Relaxed structures from a DFT study of one Re atom on free-standing pristine graphene

They can include metastable forms and reference structures, such as a clean host or a free molecule. Learned potentials proposed many of the starting structures, and made any amorphous part.

A slab (C72Re, net moment 3 μB), relaxed in r2SCAN+rVV10:
73
Lattice="14.7285 0 0 -7.3642 12.7552 0 0 0 14" pbc="T T F"
C 3.695 0.692 5.833
C 6.145 0.694 5.8
C 8.596 0.694 5.811
C 4.92 1.404 5.811
C 7.37 1.403 5.8
C 9.82 1.405 5.833
C 4.918 2.819 5.811
C 7.37 2.82 5.799
C 9.823 2.822 5.828
C 3.688 3.528 5.827
C 6.143 3.529 5.799
C 8.596 3.531 5.806
C 11.049 3.531 5.848
C 3.689 4.947 5.81
C 6.144 4.946 5.797
C 8.597 4.946 5.801
C 11.051 4.948 5.823
C -1.219 4.95 5.847
C 1.236 4.952 5.831
C -2.448 5.658 5.823
C 0.008 5.659 5.826
C 2.464 5.657 5.81
C 4.916 5.654 5.798
C 7.37 5.654 5.796
C 9.826 5.655 5.805
C -2.447 7.072 5.804
C 0.007 7.075 5.805
C 2.462 7.073 5.8
C 4.916 7.07 5.798
C 7.37 7.07 5.801
C 9.827 7.072 5.801
C -3.675 7.78 5.801
C -1.219 7.782 5.8
C 1.235 7.782 5.798
C 3.689 7.779 5.8
C 6.144 7.777 5.805
C 8.598 7.78 5.805
C -3.674 9.198 5.805
C -1.218 9.199 5.796
C 1.236 9.198 5.798
C 3.688 9.195 5.81
C 6.143 9.194 5.828
C 8.6 9.195 5.824
C -4.9 9.904 5.825
C -2.446 9.907 5.801
C 0.007 9.907 5.796
C 2.462 9.905 5.811
C 4.915 9.9 5.832
C 7.371 9.902 5.849
C -4.898 11.322 5.85
C -2.445 11.322 5.806
C 0.008 11.324 5.799
C 2.463 11.324 5.827
C -3.671 12.031 5.829
C -1.219 12.032 5.799
C 1.234 12.034 5.811
C 1.256 0.686 5.939
C 11.045 0.696 5.877
C 2.47 1.401 5.877
C 12.26 1.411 5.939
C 0.011 2.843 5.936
C 2.466 2.822 5.867
C 12.273 2.821 5.904
C -1.217 3.537 5.902
C 1.237 3.538 5.874
C 4.914 11.315 5.876
C 7.368 11.315 5.905
C -6.122 12.031 5.906
C 3.685 12.03 5.867
C 6.14 12.01 5.938
C 13.489 0.683 6.09
C 0.026 1.415 6.089
Re -0.601 1.045 8.204

A slab (C72Re, net moment 3 μB), relaxed in r2SCAN+rVV10:
73
Lattice="14.7285 0 0 -7.3642 12.7552 0 0 0 14" pbc="T T F"
C 3.684 0.707 5.838
C 6.136 0.707 5.838
C 2.459 1.417 5.846
C 4.91 1.416 5.834
C 7.36 1.417 5.847
C 2.458 2.834 5.84
C 4.91 2.833 5.831
C 7.362 2.834 5.843
C 1.228 3.543 5.847
C 3.683 3.542 5.83
C 6.137 3.543 5.832
C 1.23 4.962 5.838
C 3.683 4.96 5.826
C 6.137 4.96 5.829
C 8.59 4.961 5.843
C 0.003 5.671 5.842
C 2.456 5.668 5.828
C 4.91 5.668 5.825
C 7.364 5.668 5.832
C 9.817 5.671 5.848
C -2.454 7.087 5.844
C 0.001 7.087 5.834
C 2.455 7.085 5.827
C 4.91 7.084 5.827
C 7.365 7.085 5.831
C 9.819 7.087 5.838
C -3.682 7.795 5.839
C -1.227 7.795 5.837
C 1.228 7.794 5.83
C 3.683 7.793 5.829
C 6.137 7.794 5.831
C 8.592 7.794 5.834
C -3.681 9.211 5.836
C -1.227 9.211 5.834
C 1.227 9.21 5.834
C 3.682 9.208 5.838
C 6.138 9.209 5.84
C 8.593 9.21 5.838
C -4.909 9.919 5.839
C -2.454 9.92 5.836
C 0 9.919 5.836
C 2.454 9.916 5.842
C 4.91 9.919 5.847
C 7.366 9.916 5.846
C -4.907 11.336 5.845
C -2.454 11.336 5.836
C -0.001 11.336 5.843
C -3.681 12.045 5.839
C -1.228 12.045 5.839
C 1.233 0.706 5.865
C 8.586 0.706 5.867
C 11.028 0.695 5.949
C 13.52 0.697 5.934
C 0.009 1.416 5.896
C 9.809 1.416 5.901
C 0.007 2.838 5.876
C 9.813 2.837 5.882
C 12.276 2.855 5.948
C 8.591 3.543 5.852
C -1.22 3.551 5.895
C 11.042 3.551 5.902
C -1.224 4.965 5.862
C 11.045 4.965 5.868
C -2.454 5.671 5.86
C 2.452 11.332 5.862
C 4.909 11.329 5.876
C 7.369 11.333 5.865
C -6.134 12.044 5.86
C 1.225 12.044 5.859
C 3.678 12.035 5.895
C 6.142 12.039 5.896
C 12.275 1.416 6.003
Re 12.14 1.491 8.175

A slab (C72Re, net moment 3 μB), relaxed in r2SCAN+rVV10:
73
Lattice="14.7285 0 0 -7.3642 12.7552 0 0 0 14" pbc="T T F"
C 6.132 0.712 5.846
C 8.582 0.713 5.833
C 11.033 0.712 5.845
C 7.356 1.422 5.838
C 9.808 1.422 5.837
C 7.356 2.839 5.84
C 9.809 2.839 5.839
C 6.13 3.549 5.846
C 8.582 3.548 5.837
C 11.036 3.548 5.845
C -1.238 4.968 5.846
C 3.674 4.968 5.847
C 6.129 4.965 5.841
C 8.583 4.965 5.838
C 11.037 4.965 5.84
C -2.465 5.675 5.838
C -0.01 5.676 5.841
C 2.447 5.676 5.842
C 4.901 5.674 5.839
C 7.355 5.673 5.838
C 9.81 5.673 5.838
C -2.464 7.091 5.834
C -0.009 7.091 5.831
C 2.446 7.091 5.831
C 4.9 7.091 5.835
C 7.355 7.09 5.841
C 9.81 7.09 5.84
C -3.691 7.798 5.838
C -1.237 7.799 5.83
C 1.218 7.8 5.828
C 3.673 7.799 5.831
C 6.127 7.798 5.839
C 8.582 7.797 5.846
C -3.689 9.213 5.847
C -1.236 9.216 5.831
C 1.218 9.216 5.825
C 3.673 9.216 5.831
C 6.125 9.213 5.847
C -2.462 9.923 5.841
C -0.008 9.925 5.827
C 2.445 9.925 5.827
C 4.899 9.923 5.842
C -2.463 11.342 5.849
C -0.009 11.342 5.831
C 2.445 11.342 5.83
C 4.899 11.342 5.849
C -1.234 12.051 5.841
C 1.218 12.051 5.83
C 3.67 12.051 5.841
C 3.683 0.712 5.899
C 13.481 0.712 5.899
C -0.028 1.432 5.949
C 2.465 1.432 5.945
C 4.906 1.423 5.867
C 12.258 1.422 5.866
C -0.014 2.848 5.9
C 2.451 2.847 5.9
C 4.903 2.84 5.862
C 12.262 2.84 5.861
C -1.24 3.552 5.867
C 1.218 3.555 5.88
C 3.677 3.552 5.868
C 1.218 4.966 5.85
C 8.583 9.214 5.862
C -4.917 9.92 5.867
C 7.353 9.919 5.868
C -4.914 11.334 5.899
C 7.351 11.334 5.9
C -6.146 12.029 5.942
C -3.685 12.047 5.878
C 6.121 12.047 5.879
C 1.219 0.713 6.002
Re 1.178 0.758 8.175

A slab (C72Re, net moment 3 μB), relaxed in r2SCAN+rVV10:
73
Lattice="14.7285 0 0 -7.3642 12.7552 0 0 0 14" pbc="T T F"
C 13.164 0.043 5.556
C 12.568 1.038 6.157
Re 6.506 12.649 7.403
C 12.199 1.41 7.5
C 10.978 0.691 7.886
C 12.289 2.825 7.942
C 4.924 11.396 7.929
C 3.664 12.047 7.995
C 9.794 1.407 8.058
C 9.815 2.828 8.078
C -1.225 3.512 8.124
C 11.066 3.52 8.075
C 4.948 9.973 8.127
C 8.583 0.695 8.199
C 8.603 3.533 8.197
C -1.214 4.932 8.228
C 11.067 4.934 8.215
C -2.436 5.643 8.245
C 3.715 9.234 8.197
C 2.471 9.916 8.208
C 2.453 11.328 8.157
C 1.23 12.034 8.22
C 3.708 0.693 8.343
C 6.148 0.695 8.319
C 0.03 1.4 8.329
C 2.489 1.407 8.342
C 4.926 1.406 8.335
C 7.366 1.408 8.267
C 0.008 2.805 8.267
C 2.473 2.821 8.342
C 4.923 2.826 8.325
C 7.372 2.824 8.254
C 1.237 3.522 8.325
C 3.698 3.536 8.33
C 6.149 3.536 8.296
C 1.245 4.945 8.301
C 3.7 4.954 8.309
C 6.15 4.954 8.296
C 8.605 4.951 8.261
C 0.016 5.646 8.288
C 9.839 5.645 8.275
C 2.472 5.662 8.3
C 4.925 5.667 8.295
C 7.38 5.662 8.302
C -2.431 7.061 8.31
C 0.021 7.064 8.303
C 2.479 7.085 8.281
C 4.928 7.087 8.271
C 7.382 7.078 8.335
C 9.845 7.058 8.338
C -3.655 7.768 8.349
C -1.206 7.772 8.318
C 1.247 7.781 8.29
C 3.708 7.808 8.255
C 6.153 7.799 8.291
C -1.204 9.189 8.333
C 1.249 9.199 8.272
C 6.156 9.215 8.256
C 0.02 9.904 8.303
C 0.012 11.32 8.294
C -1.21 12.031 8.33
C 1.261 0.702 8.391
C 8.62 7.766 8.372
C -3.651 9.184 8.376
C 8.627 9.176 8.424
C -4.876 9.892 8.402
C -2.429 9.897 8.358
C 7.401 9.884 8.4
C -4.861 11.306 8.365
C -2.428 11.317 8.357
C 7.432 11.27 8.444
C -6.094 12.008 8.414
C -3.65 12.026 8.351

A slab (C72Re, net moment 3 μB), relaxed in r2SCAN+rVV10:
73
Lattice="14.7285 0 0 -7.3642 12.7552 0 0 0 14" pbc="T T F"
C 5.799 12.712 5.555
C 5.2 11.721 6.159
Re 13.87 0.108 7.402
C 4.834 11.349 7.503
C 12.288 1.362 7.929
C 4.926 9.933 7.943
C 3.614 12.067 7.895
C 11.029 0.711 8.002
C 12.314 2.785 8.126
C 3.703 9.238 8.081
C 6.14 9.246 8.122
C 2.452 9.93 8.09
C 2.432 11.351 8.073
C 8.596 0.724 8.242
C 9.819 1.43 8.169
C 9.837 2.842 8.214
C 11.08 3.524 8.196
C 4.93 7.115 8.249
C 3.704 7.824 8.221
C 6.151 7.825 8.226
C 1.241 9.225 8.214
C 1.22 12.063 8.223
C 7.378 1.438 8.321
C 7.386 2.855 8.324
C -1.207 3.543 8.257
C 8.614 3.559 8.281
C -1.209 4.959 8.293
C 6.159 4.986 8.33
C 8.613 4.977 8.291
C 11.074 4.95 8.252
C -2.435 5.671 8.27
C 0.019 5.68 8.342
C 4.934 5.696 8.321
C 7.386 5.694 8.305
C 9.844 5.673 8.278
C -2.437 7.092 8.299
C 0.017 7.096 8.312
C 2.477 7.113 8.286
C 7.381 7.112 8.285
C 9.838 7.096 8.297
C -3.663 7.805 8.312
C -1.213 7.804 8.307
C 1.243 7.807 8.273
C 8.611 7.813 8.298
C -3.664 9.222 8.343
C -1.213 9.222 8.316
C 8.603 9.236 8.325
C -2.439 9.932 8.347
C 0.009 9.934 8.277
C 7.373 9.953 8.265
C 0.004 11.35 8.296
C 7.396 11.359 8.33
C 3.716 0.732 8.386
C 6.156 0.727 8.366
C 1.272 0.751 8.428
C 4.938 1.441 8.393
C 0.068 1.487 8.445
C 2.505 1.452 8.393
C 0.038 2.874 8.405
C 2.489 2.866 8.426
C 4.937 2.861 8.388
C 1.264 3.582 8.438
C 3.715 3.574 8.402
C 6.162 3.569 8.355
C 1.257 4.992 8.384
C 3.71 4.99 8.367
C 2.482 5.7 8.352
C -4.891 9.937 8.352
C -4.874 11.351 8.36
C -2.436 11.352 8.367
C -6.103 12.057 8.401
C -3.655 12.065 8.373
C -1.214 12.063 8.354

A slab (C72Re, net moment 3 μB), relaxed in r2SCAN+rVV10:
73
Lattice="14.7285 0 0 -7.3642 12.7552 0 0 0 14" pbc="T T F"
Re 0.004 0.009 5.912
C 12.913 0.694 5.955
C 5.549 12.079 5.956
C 12.05 1.479 6.717
C 4.686 11.293 6.717
C 10.901 0.729 7.101
C 12.221 2.846 7.115
C 4.857 9.926 7.114
C 3.536 12.043 7.1
C 0.225 1.422 7.19
C 7.589 11.351 7.189
C -1.235 3.512 7.27
C 6.13 9.26 7.27
C 0.02 2.815 7.372
C 11.027 3.552 7.428
C 3.663 9.22 7.427
C 7.384 9.957 7.372
C 9.762 1.432 7.529
C -1.228 4.927 7.502
C 6.136 7.845 7.501
C 2.398 11.34 7.527
C 9.795 2.852 7.565
C 11.042 4.966 7.584
C -0.003 5.645 7.636
C -2.451 5.656 7.592
C 4.913 7.117 7.591
C 7.361 7.127 7.636
C 3.678 7.807 7.583
C 2.43 9.921 7.564
C 1.363 0.727 7.675
C 1.233 3.53 7.662
C 8.587 3.568 7.75
C 1.23 4.949 7.685
C 8.587 4.988 7.731
C 2.458 5.671 7.736
C 4.918 5.702 7.743
C 7.364 5.706 7.734
C 9.82 5.684 7.69
C -2.446 7.07 7.744
C 0 7.066 7.734
C 2.455 7.088 7.688
C 9.822 7.101 7.737
C 1.223 7.784 7.729
C 8.594 7.823 7.686
C 1.223 9.204 7.749
C 8.597 9.242 7.662
C -6.002 12.046 7.674
C 8.574 0.719 7.796
C 2.485 2.851 7.835
C 3.696 4.984 7.799
C 6.143 4.992 7.8
C -3.669 7.788 7.8
C -1.221 7.78 7.8
C -4.879 9.922 7.835
C 1.21 12.053 7.796
C 2.55 1.443 7.894
C 7.371 2.859 7.896
C 3.703 3.57 7.903
C 6.149 3.577 7.922
C -3.662 9.202 7.904
C -1.215 9.196 7.922
C 0.006 9.913 7.896
C -4.814 11.329 7.894
C 7.374 1.438 7.961
C 4.93 2.862 7.995
C -2.435 9.91 7.996
C 0.01 11.335 7.96
C 3.745 0.723 8.058
C 6.166 0.721 8.083
C 4.951 1.442 8.088
C -2.413 11.331 8.088
C -3.619 12.049 8.058
C -1.198 12.052 8.083
